Relaxed structures from a DFT study of C on As's site at the As core of the perfect 60° dislocation in GaAs (F-43m)

They can include metastable forms and reference structures, such as a clean host or a free molecule. Learned potentials proposed many of the starting structures, and made any amorphous part.

Carriers that the clean core traps (288 As and 288 Ga atoms, charge -2), relaxed in r2SCAN:
576
Lattice="18.9511 -19.7375 -0.8986 22.6495 19.7375 0.508 0 0 16.0337" pbc="T T T"
As 24.819 -0.43 -0.233
As 23.015 -3.708 0.004
Ga 18.336 -2.879 -0.005
Ga 25.323 -2.869 0.004
Ga 23.182 -6.171 0.136
As 16.1 -3.754 0.085
As 20.647 -16.859 0.207
Ga 23.025 -16.026 0.205
As 23.19 -13.559 0.233
As 25.607 -10.277 0.227
Ga 20.927 -9.452 0.218
As 20.874 -6.992 0.159
As 27.958 -6.921 0.202
Ga 16.267 -6.194 0.222
As 30.344 -3.435 0.177
Ga 16.123 -16.034 0.265
As 16.277 -13.58 0.325
Ga 25.554 -12.766 0.251
Ga 18.579 -12.74 0.263
As 18.623 -10.285 0.264
Ga 27.953 -9.437 0.27
Ga 30.301 -5.983 0.28
Ga 14.067 -9.482 0.385
As 14.011 -7.059 0.389
Ga 11.645 -3.019 0.415
As 11.138 -0.646 0.385
As 11.784 -10.291 0.512
Ga 32.879 -2.737 0.498
Ga 9.473 -6.369 0.623
As 7.161 -7.048 0.729
As 9.471 -3.987 0.746
As 40.435 -0.434 0.661
As 33.523 -0.317 0.722
Ga 35.924 0.441 0.677
As 36.467 2.867 0.834
Ga 5.168 -2.854 0.88
Ga 1.2 0.443 1.047
Ga 32.132 3.963 1.01
Ga 34.441 7.039 0.962
As 5.709 -0.44 1.073
Ga 8.133 0.333 1.07
As 8.822 2.743 1.136
As 32.128 6.355 1.065
As 29.894 3.115 1.167
Ga 29.813 10.281 1.169
Ga 11.358 3.451 1.274
As 11.316 6.002 1.253
Ga 13.651 6.926 1.335
Ga 27.56 7.082 1.254
As 13.658 9.445 1.28
As 27.52 9.501 1.267
Ga 25.329 13.593 1.346
Ga 25.45 3.742 1.412
As 18.406 6.151 1.413
As 25.313 6.19 1.357
Ga 20.711 6.982 1.409
As 20.67 9.444 1.382
Ga 16.002 10.273 1.354
Ga 22.972 10.283 1.357
As 23.027 12.74 1.385
As 16.065 12.759 1.358
Ga 18.422 13.559 1.401
As 25.502 16.044 1.424
As 14.445 -0.543 1.547
As 16.255 2.834 1.47
As 23.213 2.861 1.507
Ga 18.557 3.685 1.497
As 18.626 16.022 1.46
Ga 20.995 16.867 1.471
As 21.361 -0.441 1.747
Ga 16.674 0.387 1.67
Ga 23.618 0.42 1.73
As 28.273 -0.355 1.773
As 19.519 -3.716 2.02
As 26.606 -3.654 2.05
Ga 21.796 -2.881 1.98
Ga 30.282 0.885 2.028
Ga 14.932 -2.928 2.071
Ga 28.955 -2.762 2.116
Ga 19.537 -16.023 2.22
Ga 22.04 -12.734 2.238
As 22.093 -10.269 2.225
Ga 24.424 -9.453 2.221
As 17.42 -7.014 2.225
As 24.389 -6.978 2.156
Ga 19.698 -6.171 2.155
Ga 26.717 -6.133 2.181
As 17.203 -16.882 2.256
As 19.71 -13.564 2.26
Ga 15.178 -12.732 2.344
As 29.12 -10.317 2.293
Ga 17.482 -9.46 2.274
As 31.478 -6.886 2.313
As 15.198 -10.296 2.374
Ga 12.87 -6.265 2.412
As 12.75 -3.853 2.398
Ga 10.638 -9.522 2.54
Ga 33.855 -6.118 2.457
As 34.023 -3.639 2.507
As 10.613 -7.124 2.599
Ga 36.454 -2.862 2.571
As 36.986 -0.432 2.671
Ga 39.358 0.42 2.674
Ga 6.073 -6.205 2.758
Ga 8.461 -3.093 2.793
Ga 32.571 0.715 2.766
As 6.158 -3.774 2.858
Ga 35.459 3.781 2.86
As 35.538 6.206 2.944
As 2.274 -0.413 3.046
As 33.168 3.077 2.982
As 9.047 -0.727 3.097
Ga 4.649 0.438 3.076
As 5.205 2.864 3.104
Ga 7.652 3.62 3.137
Ga 30.992 7.115 3.094
As 30.964 9.517 3.15
Ga 28.764 3.909 3.185
As 7.761 6.111 3.16
As 28.712 6.319 3.242
Ga 10.14 6.893 3.236
As 12.672 2.705 3.314
Ga 12.489 10.325 3.264
Ga 26.392 10.311 3.287
As 26.424 12.746 3.334
Ga 13.148 0.238 3.432
As 26.599 2.915 3.421
Ga 14.989 3.637 3.432
As 14.879 6.121 3.362
As 21.883 6.16 3.417
Ga 17.206 6.966 3.404
Ga 24.161 7.008 3.366
As 17.181 9.442 3.366
As 24.112 9.458 3.353
Ga 19.508 10.264 3.386
As 19.572 12.729 3.402
Ga 21.899 13.567 3.399
Ga 24.431 16.893 3.444
As 19.768 2.857 3.525
Ga 22.042 3.702 3.497
As 22.098 16.025 3.464
As 17.898 -0.446 3.72
Ga 20.158 0.41 3.712
Ga 27.047 0.496 3.728
As 24.819 -0.43 3.775
As 23.015 -3.708 4.012
Ga 18.336 -2.879 4.004
Ga 25.323 -2.869 4.012
Ga 23.182 -6.171 4.145
As 16.099 -3.754 4.093
As 20.647 -16.859 4.215
Ga 23.025 -16.026 4.213
As 23.19 -13.56 4.241
As 25.607 -10.277 4.235
Ga 20.927 -9.452 4.227
As 20.874 -6.992 4.167
As 27.958 -6.921 4.21
Ga 16.267 -6.194 4.23
As 30.344 -3.435 4.185
Ga 16.123 -16.034 4.274
As 16.277 -13.58 4.333
Ga 25.554 -12.766 4.259
Ga 18.579 -12.74 4.272
As 18.623 -10.285 4.272
Ga 27.953 -9.437 4.278
Ga 30.301 -5.983 4.289
Ga 14.067 -9.482 4.394
As 14.011 -7.059 4.398
Ga 11.645 -3.019 4.424
As 11.138 -0.645 4.393
As 11.784 -10.291 4.521
Ga 32.879 -2.737 4.507
Ga 9.474 -6.369 4.631
As 7.161 -7.048 4.737
As 40.435 -0.434 4.669
As 33.523 -0.317 4.731
Ga 35.925 0.441 4.685
As 9.471 -3.987 4.755
As 36.467 2.867 4.843
Ga 5.168 -2.854 4.888
Ga 32.132 3.963 5.019
Ga 34.441 7.039 4.97
As 5.709 -0.439 5.082
Ga 8.132 0.333 5.078
Ga 1.2 0.443 5.056
As 8.821 2.743 5.144
As 32.128 6.355 5.074
As 29.894 3.115 5.175
Ga 29.813 10.281 5.177
Ga 11.358 3.451 5.282
As 11.316 6.002 5.261
Ga 13.651 6.926 5.344
Ga 27.56 7.082 5.263
As 13.658 9.445 5.288
As 27.52 9.501 5.276
Ga 25.45 3.742 5.421
As 18.406 6.151 5.421
As 25.313 6.19 5.366
Ga 20.711 6.982 5.417
As 20.67 9.444 5.39
Ga 16.002 10.273 5.362
Ga 22.972 10.283 5.365
As 23.027 12.74 5.393
As 16.065 12.759 5.366
Ga 18.422 13.559 5.409
Ga 25.329 13.593 5.355
As 25.502 16.044 5.432
As 16.255 2.834 5.478
As 23.213 2.861 5.516
Ga 18.557 3.685 5.505
As 18.625 16.022 5.468
Ga 20.995 16.867 5.479
As 14.446 -0.543 5.556
Ga 16.675 0.387 5.678
Ga 23.618 0.42 5.739
As 21.361 -0.441 5.756
As 28.273 -0.355 5.782
As 19.519 -3.716 6.029
Ga 21.796 -2.881 5.988
Ga 30.282 0.885 6.036
As 26.606 -3.654 6.058
Ga 14.932 -2.928 6.08
Ga 28.955 -2.762 6.124
Ga 19.536 -16.023 6.228
Ga 22.04 -12.734 6.246
As 22.093 -10.269 6.233
Ga 24.424 -9.453 6.23
As 17.42 -7.014 6.234
As 24.389 -6.978 6.164
Ga 19.699 -6.171 6.164
Ga 26.717 -6.133 6.189
As 17.203 -16.882 6.264
As 19.71 -13.564 6.268
As 29.12 -10.317 6.301
Ga 17.482 -9.46 6.282
As 31.478 -6.886 6.322
Ga 15.178 -12.732 6.353
As 15.198 -10.296 6.382
Ga 12.87 -6.265 6.42
As 12.75 -3.853 6.407
Ga 10.638 -9.522 6.549
Ga 33.854 -6.118 6.466
As 34.023 -3.639 6.515
As 10.613 -7.123 6.608
Ga 36.454 -2.862 6.58
As 36.986 -0.432 6.679
Ga 39.358 0.42 6.682
Ga 6.073 -6.205 6.766
Ga 8.46 -3.093 6.802
Ga 32.571 0.715 6.774
As 6.158 -3.774 6.867
Ga 35.459 3.781 6.868
As 33.168 3.077 6.99
As 35.538 6.207 6.952
As 9.048 -0.727 7.104
As 2.274 -0.413 7.054
Ga 4.649 0.438 7.085
As 5.205 2.864 7.113
Ga 7.652 3.62 7.145
Ga 30.992 7.115 7.102
Ga 28.764 3.909 7.194
As 7.761 6.111 7.169
Ga 10.14 6.893 7.245
As 30.964 9.517 7.158
As 12.673 2.705 7.323
As 28.713 6.319 7.25
Ga 12.489 10.325 7.273
Ga 26.392 10.311 7.295
As 26.424 12.747 7.342
Ga 13.148 0.238 7.44
As 26.599 2.915 7.429
Ga 14.99 3.637 7.441
As 14.879 6.121 7.371
As 21.883 6.16 7.426
Ga 17.206 6.966 7.413
Ga 24.161 7.008 7.374
As 17.181 9.442 7.375
As 24.112 9.458 7.361
Ga 19.508 10.264 7.394
As 19.572 12.729 7.41
Ga 21.899 13.567 7.408
As 19.768 2.857 7.533
Ga 22.042 3.702 7.505
As 22.098 16.025 7.472
Ga 24.431 16.893 7.452
As 17.898 -0.446 7.728
Ga 20.159 0.41 7.721
Ga 27.047 0.496 7.736
As 24.819 -0.43 7.784
As 23.016 -3.708 8.02
Ga 18.336 -2.879 8.012
Ga 25.323 -2.869 8.02
As 16.1 -3.754 8.101
As 20.647 -16.859 8.224
Ga 23.025 -16.026 8.222
As 23.19 -13.56 8.249
As 25.607 -10.277 8.243
Ga 20.927 -9.452 8.235
As 20.874 -6.992 8.175
As 27.958 -6.92 8.218
Ga 16.267 -6.194 8.238
Ga 23.182 -6.171 8.153
As 30.344 -3.435 8.193
Ga 16.123 -16.034 8.282
As 16.277 -13.58 8.342
Ga 25.554 -12.766 8.268
Ga 18.579 -12.74 8.28
As 18.623 -10.284 8.281
Ga 27.953 -9.437 8.286
Ga 30.301 -5.983 8.297
Ga 14.067 -9.482 8.402
As 14.011 -7.059 8.406
Ga 11.645 -3.018 8.432
As 11.138 -0.645 8.401
As 11.784 -10.291 8.529
Ga 32.878 -2.736 8.515
Ga 9.474 -6.369 8.64
As 7.161 -7.048 8.746
As 40.435 -0.434 8.678
As 33.522 -0.317 8.739
Ga 35.924 0.441 8.693
As 9.471 -3.986 8.763
Ga 5.168 -2.854 8.897
As 36.467 2.867 8.851
Ga 32.132 3.963 9.027
Ga 34.441 7.039 8.979
As 5.709 -0.44 9.09
Ga 8.132 0.332 9.086
Ga 1.2 0.443 9.064
As 32.128 6.355 9.082
As 8.821 2.742 9.153
As 29.894 3.115 9.184
Ga 29.813 10.282 9.185
Ga 11.358 3.451 9.291
As 11.316 6.001 9.27
Ga 27.56 7.082 9.271
As 13.658 9.445 9.297
As 27.52 9.501 9.284
Ga 25.45 3.742 9.429
As 18.406 6.151 9.43
As 25.313 6.19 9.374
Ga 13.651 6.926 9.352
Ga 20.711 6.982 9.426
As 20.67 9.444 9.398
Ga 16.002 10.273 9.371
Ga 22.972 10.283 9.374
As 23.027 12.74 9.402
As 16.065 12.759 9.374
Ga 18.422 13.559 9.418
Ga 25.329 13.593 9.363
As 25.502 16.044 9.441
As 16.255 2.834 9.486
As 23.213 2.861 9.524
Ga 18.557 3.685 9.514
As 18.626 16.022 9.477
Ga 20.995 16.867 9.487
As 14.446 -0.543 9.564
Ga 16.675 0.387 9.687
Ga 23.618 0.419 9.747
As 21.362 -0.441 9.764
As 28.273 -0.355 9.79
As 19.519 -3.716 10.037
Ga 21.796 -2.881 9.996
Ga 30.282 0.885 10.044
As 26.606 -3.654 10.067
Ga 14.932 -2.928 10.088
Ga 28.955 -2.762 10.133
Ga 19.537 -16.023 10.237
As 22.093 -10.269 10.241
Ga 24.424 -9.453 10.238
As 17.42 -7.014 10.242
As 24.389 -6.978 10.173
Ga 19.699 -6.171 10.172
Ga 26.717 -6.133 10.198
As 17.203 -16.882 10.273
As 19.71 -13.564 10.277
Ga 22.04 -12.734 10.255
As 29.12 -10.317 10.309
Ga 17.482 -9.46 10.29
As 31.478 -6.886 10.33
Ga 15.178 -12.732 10.361
As 15.198 -10.296 10.391
Ga 12.87 -6.265 10.428
As 12.75 -3.853 10.415
Ga 33.855 -6.118 10.474
As 34.023 -3.639 10.524
Ga 10.638 -9.522 10.557
As 10.613 -7.123 10.616
Ga 36.454 -2.862 10.588
As 36.986 -0.432 10.688
Ga 39.358 0.42 10.691
Ga 6.073 -6.205 10.775
Ga 8.46 -3.093 10.81
Ga 32.571 0.715 10.783
As 6.158 -3.774 10.875
Ga 35.459 3.781 10.877
As 33.168 3.077 10.999
As 35.538 6.206 10.961
As 9.047 -0.727 11.113
As 2.274 -0.413 11.062
Ga 4.649 0.438 11.093
As 5.205 2.864 11.121
Ga 30.992 7.115 11.111
Ga 7.652 3.62 11.154
Ga 28.764 3.91 11.202
As 7.761 6.111 11.177
As 30.964 9.518 11.167
As 12.673 2.705 11.331
As 28.713 6.319 11.259
Ga 10.14 6.893 11.253
Ga 12.489 10.325 11.281
Ga 26.392 10.311 11.304
Ga 13.149 0.238 11.448
As 26.599 2.915 11.438
Ga 14.99 3.637 11.449
As 14.879 6.121 11.379
As 21.883 6.16 11.434
Ga 17.206 6.966 11.421
Ga 24.161 7.008 11.383
As 17.181 9.442 11.383
As 24.112 9.458 11.37
Ga 19.508 10.264 11.403
As 19.572 12.729 11.419
As 26.424 12.746 11.351
Ga 21.899 13.567 11.416
As 19.768 2.857 11.541
Ga 22.042 3.702 11.514
As 22.098 16.025 11.481
Ga 24.431 16.893 11.461
As 17.898 -0.446 11.737
Ga 20.158 0.41 11.729
Ga 27.047 0.496 11.745
As 24.819 -0.43 11.792
As 23.015 -3.708 12.029
Ga 18.336 -2.879 12.02
Ga 25.323 -2.869 12.029
As 16.1 -3.754 12.11
As 20.647 -16.859 12.232
Ga 23.025 -16.026 12.23
Ga 20.927 -9.452 12.244
As 20.874 -6.992 12.184
As 27.958 -6.921 12.227
Ga 16.267 -6.194 12.247
Ga 23.182 -6.171 12.161
As 30.344 -3.435 12.202
Ga 16.123 -16.034 12.291
As 23.19 -13.56 12.258
Ga 25.554 -12.766 12.276
Ga 18.579 -12.74 12.289
As 18.623 -10.284 12.289
As 25.607 -10.277 12.252
Ga 27.953 -9.437 12.295
Ga 30.301 -5.983 12.305
As 16.277 -13.58 12.35
Ga 14.067 -9.482 12.41
As 14.011 -7.059 12.414
Ga 11.645 -3.018 12.441
As 11.139 -0.645 12.409
As 11.784 -10.291 12.538
Ga 32.879 -2.737 12.524
Ga 9.474 -6.369 12.648
As 40.435 -0.434 12.686
As 33.523 -0.317 12.748
Ga 35.924 0.441 12.702
As 7.161 -7.048 12.754
As 9.471 -3.987 12.772
Ga 5.168 -2.854 12.905
As 36.467 2.867 12.86
Ga 32.132 3.963 13.036
Ga 34.441 7.039 12.987
As 5.71 -0.44 13.099
Ga 8.133 0.333 13.095
Ga 1.2 0.443 13.073
As 32.128 6.355 13.09
As 8.821 2.743 13.161
As 29.894 3.115 13.192
Ga 29.813 10.281 13.194
Ga 11.358 3.451 13.299
As 11.316 6.002 13.278
Ga 27.56 7.082 13.28
As 13.658 9.445 13.305
As 27.52 9.501 13.292
Ga 25.45 3.742 13.437
As 18.406 6.151 13.438
As 25.313 6.19 13.383
Ga 13.651 6.926 13.361
Ga 20.711 6.982 13.434
As 20.67 9.444 13.407
Ga 16.002 10.273 13.379
Ga 22.972 10.283 13.382
As 23.027 12.74 13.41
As 16.065 12.759 13.383
Ga 18.422 13.559 13.426
Ga 25.329 13.593 13.371
As 25.502 16.044 13.449
As 16.255 2.834 13.495
As 23.213 2.861 13.532
Ga 18.557 3.685 13.522
As 18.626 16.022 13.485
Ga 20.995 16.867 13.496
As 14.445 -0.543 13.573
Ga 16.675 0.387 13.695
As 21.361 -0.441 13.773
As 28.273 -0.354 13.799
Ga 23.618 0.42 13.756
As 19.519 -3.716 14.046
Ga 21.796 -2.881 14.005
As 26.606 -3.654 14.075
Ga 14.932 -2.927 14.097
Ga 28.955 -2.762 14.141
Ga 30.282 0.885 14.053
Ga 19.536 -16.023 14.245
As 22.093 -10.269 14.25
Ga 24.424 -9.453 14.246
As 24.389 -6.978 14.181
Ga 19.698 -6.171 14.18
Ga 26.717 -6.133 14.206
As 17.203 -16.882 14.281
As 19.71 -13.564 14.285
Ga 22.04 -12.734 14.263
As 29.12 -10.317 14.318
Ga 17.482 -9.46 14.299
As 17.42 -7.014 14.251
As 31.478 -6.886 14.339
Ga 15.178 -12.732 14.37
As 15.198 -10.296 14.399
Ga 12.87 -6.265 14.437
As 12.75 -3.853 14.424
Ga 33.854 -6.118 14.483
As 34.023 -3.639 14.532
Ga 10.638 -9.522 14.566
As 10.613 -7.123 14.625
Ga 36.454 -2.862 14.597
As 36.986 -0.432 14.696
Ga 39.358 0.42 14.699
Ga 6.073 -6.205 14.783
Ga 8.461 -3.093 14.819
Ga 32.571 0.715 14.791
As 6.158 -3.774 14.884
Ga 35.459 3.781 14.885
As 33.168 3.077 15.007
As 35.538 6.206 14.969
As 9.048 -0.727 15.122
As 2.274 -0.413 15.071
Ga 4.649 0.438 15.101
As 5.205 2.864 15.13
Ga 30.992 7.115 15.119
Ga 7.652 3.62 15.162
Ga 28.764 3.91 15.21
As 7.761 6.111 15.186
As 30.964 9.517 15.175
As 12.672 2.705 15.34
As 28.712 6.319 15.267
Ga 10.14 6.893 15.262
Ga 12.489 10.325 15.29
Ga 26.392 10.311 15.312
As 26.599 2.915 15.446
As 14.879 6.121 15.388
As 21.883 6.16 15.443
Ga 17.206 6.966 15.429
Ga 24.161 7.008 15.391
As 17.181 9.442 15.392
As 24.112 9.458 15.378
Ga 19.508 10.264 15.411
As 19.572 12.729 15.427
As 26.424 12.746 15.359
Ga 21.899 13.567 15.424
Ga 13.147 0.238 15.456
As 19.768 2.857 15.55
Ga 14.989 3.637 15.458
Ga 22.042 3.702 15.522
As 22.098 16.025 15.489
Ga 24.431 16.893 15.469
As 17.898 -0.446 15.745
Ga 20.158 0.41 15.738
Ga 27.047 0.496 15.753
